Relaxed structures from a DFT study of Cu vacancy in Cu3Al (Pmmn)

They can include metastable forms and reference structures, such as a clean host or a free molecule. Learned potentials proposed many of the starting structures, and made any amorphous part.

A periodic cell (Al32Cu95), relaxed in r2SCAN:
127
Lattice="8.3747 0 8.9542 8.3747 0 -8.9542 8.3747 10.2772 0" pbc="T T T"
Al 14.653 7.717 -7.453
Al 10.425 2.569 -7.411
Al 8.376 0.089 -5.989
Cu 12.553 2.569 -5.965
Al 12.568 5.138 -5.98
Cu 12.563 7.708 -5.966
Cu 16.75 7.731 -5.975
Cu 6.282 1.286 -5.193
Cu 10.469 1.286 -5.194
Cu 10.47 3.852 -5.193
Cu 14.656 3.86 -5.215
Cu 10.461 6.407 -5.211
Cu 14.659 6.427 -5.214
Cu 14.665 9.009 -5.211
Cu 18.836 9.009 -5.211
Cu 8.376 3.833 -3.751
Cu 16.75 6.446 -3.754
Cu 16.75 9.009 -3.753
Cu 8.376 1.304 -3.75
Cu 12.571 1.289 -3.739
Cu 12.571 3.85 -3.739
Cu 12.559 6.426 -3.746
Cu 12.568 8.99 -3.746
Cu 6.284 0.003 -2.983
Cu 10.467 0.003 -2.983
Al 6.283 2.569 -2.975
Al 10.469 2.569 -2.975
Al 14.659 2.569 -2.98
Cu 10.467 5.136 -2.983
Cu 14.659 5.144 -2.993
Al 10.471 7.706 -2.975
Al 14.655 7.709 -2.975
Al 18.846 7.71 -2.975
Al 4.187 0 -1.501
Al 8.376 -0.001 -1.489
Al 12.565 0 -1.501
Cu 4.187 2.569 -1.49
Cu 8.376 2.569 -1.485
Cu 12.564 2.569 -1.49
Cu 16.75 2.569 -1.505
Al 8.376 5.139 -1.489
Al 12.565 5.138 -1.501
Al 16.75 5.146 -1.524
Cu 8.376 7.702 -1.495
Cu 12.563 7.708 -1.488
Cu 16.75 7.713 -1.495
Cu 20.938 7.708 -1.488
Cu 2.094 1.284 -0.734
Cu 6.284 1.28 -0.734
Cu 10.467 1.28 -0.734
Cu 14.657 1.284 -0.733
Cu 6.284 3.859 -0.734
Cu 10.468 3.858 -0.734
Cu 14.657 3.854 -0.733
Cu 18.843 3.854 -0.733
Cu 6.279 6.421 -0.731
Cu 10.473 6.421 -0.731
Cu 14.662 6.412 -0.727
Cu 18.839 6.412 -0.727
Cu 10.464 9.004 -0.727
Cu 14.653 8.994 -0.731
Cu 18.848 8.994 -0.731
Cu 23.036 9.004 -0.727
Cu 4.184 1.295 0.733
Cu 8.376 1.289 0.74
Cu 12.567 1.295 0.733
Cu 16.751 1.29 0.7
Cu 4.184 3.843 0.733
Cu 8.376 3.85 0.74
Cu 12.568 3.843 0.733
Cu 16.75 3.848 0.701
Cu 8.376 6.439 0.732
Cu 12.571 6.422 0.737
Cu 16.75 6.42 0.736
Cu 20.929 6.422 0.737
Cu 8.376 8.996 0.735
Cu 12.555 8.993 0.737
Cu 16.75 8.977 0.732
Cu 20.946 8.994 0.737
Cu 2.079 0.027 1.505
Cu 14.672 0.027 1.505
Al 6.277 2.569 1.501
Al 10.475 2.569 1.501
Al 14.702 2.569 1.544
Cu 6.285 5.144 1.486
Cu 10.467 5.144 1.486
Cu 14.672 5.111 1.505
Cu 18.829 5.111 1.505
Al 10.473 7.717 1.501
Al 14.653 7.698 1.501
Al 18.847 7.698 1.501
Cu 14.659 10.272 1.486
Cu 18.842 10.272 1.486
Al 4.193 0.001 2.974
Al 12.559 0.001 2.975
Cu 8.376 2.569 2.985
Cu 12.574 2.569 2.989
Al 16.751 5.049 2.965
Al 8.376 5.147 2.974
Al 12.559 5.138 2.975
Cu 12.563 7.708 2.988
Cu 16.75 7.685 2.979
Al 16.75 10.268 2.974
Cu 6.281 1.279 3.739
Cu 10.47 1.279 3.739
Cu 10.47 3.86 3.739
Cu 10.468 6.427 3.74
Cu 14.665 6.407 3.743
Cu 14.659 8.989 3.74
Cu 18.842 8.989 3.74
Cu 14.657 3.852 3.762
Cu 8.376 1.287 5.201
Cu 12.555 1.289 5.215
Cu 12.555 3.85 5.215
Cu 8.376 3.852 5.201
Cu 12.568 6.426 5.208
Cu 16.75 6.407 5.201
Cu 12.558 8.99 5.208
Cu 16.75 8.97 5.2
Al 10.467 2.569 5.975
Cu 10.467 5.144 5.961
Cu 14.659 5.136 5.971
Al 14.655 7.706 5.979
Cu 14.659 10.272 5.96
Cu 18.841 10.272 5.96
Al 16.75 10.269 7.43
Al 12.561 5.138 7.453

A periodic cell (Al32Cu95), relaxed in r2SCAN:
127
Lattice="8.3747 0 8.9542 8.3747 0 -8.9542 8.3747 10.2772 0" pbc="T T T"
Al 10.429 2.539 -7.471
Al 14.655 7.705 -7.46
Al 8.374 0.03 -6.02
Cu 8.375 2.588 -5.955
Cu 12.559 2.573 -5.972
Al 12.561 5.14 -5.981
Cu 12.566 7.713 -5.972
Cu 16.749 7.714 -5.979
Cu 6.295 1.278 -5.239
Cu 10.454 1.278 -5.24
Cu 10.468 3.86 -5.216
Cu 14.656 3.863 -5.209
Cu 10.471 6.42 -5.208
Cu 14.658 6.422 -5.21
Cu 14.66 8.999 -5.218
Cu 18.839 8.999 -5.218
Cu 16.749 8.995 -3.758
Cu 8.374 1.289 -3.749
Cu 12.557 1.293 -3.749
Cu 8.375 3.858 -3.729
Cu 12.562 3.852 -3.746
Cu 12.564 6.43 -3.743
Cu 16.75 6.434 -3.747
Cu 12.564 8.987 -3.747
Cu 6.286 0.003 -2.999
Cu 10.463 0.003 -2.999
Al 6.286 2.567 -2.986
Al 10.463 2.566 -2.987
Al 14.656 2.574 -2.969
Cu 10.472 5.139 -2.986
Cu 14.661 5.14 -2.982
Al 10.467 7.71 -2.97
Al 14.658 7.71 -2.976
Al 18.841 7.71 -2.976
Al 4.194 -0.001 -1.506
Al 12.556 -0.001 -1.506
Cu 4.196 2.571 -1.495
Cu 8.375 2.568 -1.488
Cu 12.553 2.571 -1.495
Cu 16.75 2.559 -1.456
Al 8.375 5.144 -1.5
Al 12.569 5.135 -1.5
Al 16.749 5.135 -1.495
Cu 8.375 7.71 -1.481
Cu 12.56 7.71 -1.489
Cu 16.749 7.707 -1.496
Cu 20.939 7.71 -1.489
Al 16.749 10.276 -1.505
Cu 2.09 1.277 -0.735
Cu 6.28 1.278 -0.735
Cu 10.47 1.278 -0.734
Cu 14.661 1.278 -0.734
Cu 14.666 3.842 -0.723
Cu 18.833 3.842 -0.724
Cu 6.283 3.861 -0.735
Cu 10.467 3.861 -0.736
Cu 6.279 6.42 -0.732
Cu 10.471 6.42 -0.732
Cu 14.657 6.414 -0.73
Cu 18.842 6.414 -0.73
Cu 10.463 9.01 -0.728
Cu 14.66 8.995 -0.736
Cu 18.839 8.995 -0.736
Cu 23.037 9.01 -0.728
Cu 4.175 1.288 0.73
Cu 8.375 1.288 0.736
Cu 12.575 1.288 0.73
Cu 4.185 3.847 0.736
Cu 8.375 3.84 0.735
Cu 12.564 3.847 0.736
Cu 16.75 3.841 0.741
Cu 8.375 6.409 0.73
Cu 12.566 6.426 0.732
Cu 16.75 6.444 0.732
Cu 20.933 6.425 0.732
Cu 8.375 8.986 0.738
Cu 12.571 8.983 0.73
Cu 16.749 8.993 0.734
Cu 20.928 8.984 0.73
Cu 6.279 0.002 1.492
Cu 10.47 0.002 1.492
Al 14.695 2.539 1.484
Al 6.276 2.566 1.502
Al 10.474 2.566 1.502
Cu 6.281 5.136 1.491
Cu 10.469 5.136 1.491
Cu 14.661 5.131 1.49
Cu 18.838 5.13 1.49
Al 10.469 7.705 1.494
Al 14.659 7.705 1.506
Al 18.839 7.705 1.505
Cu 10.463 10.269 1.477
Cu 23.035 10.27 1.477
Al 4.191 0.004 2.974
Al 8.375 -0.001 2.982
Al 12.558 0.004 2.974
Cu 8.375 2.568 2.992
Cu 12.565 2.573 2.983
Al 8.375 5.141 2.973
Al 12.563 5.14 2.973
Al 16.749 5.148 2.976
Cu 12.558 7.713 2.982
Cu 16.749 7.712 2.992
Cu 10.468 3.862 3.746
Cu 14.657 3.86 3.739
Cu 10.466 6.421 3.744
Cu 14.653 6.419 3.747
Cu 14.658 8.996 3.747
Cu 18.841 8.997 3.747
Cu 6.285 1.282 3.75
Cu 10.464 1.282 3.75
Cu 8.375 1.292 5.23
Cu 12.567 1.294 5.205
Cu 8.375 3.856 5.207
Cu 12.563 3.852 5.208
Cu 12.56 6.43 5.211
Cu 16.75 6.432 5.21
Cu 12.56 8.987 5.208
Cu 16.749 8.992 5.223
Cu 6.28 0.003 5.969
Cu 10.469 0.003 5.97
Al 10.468 2.574 5.985
Cu 10.463 5.14 5.972
Cu 14.653 5.139 5.969
Al 14.657 7.71 5.984
Al 8.375 0.014 7.497
Al 12.555 5.135 7.455
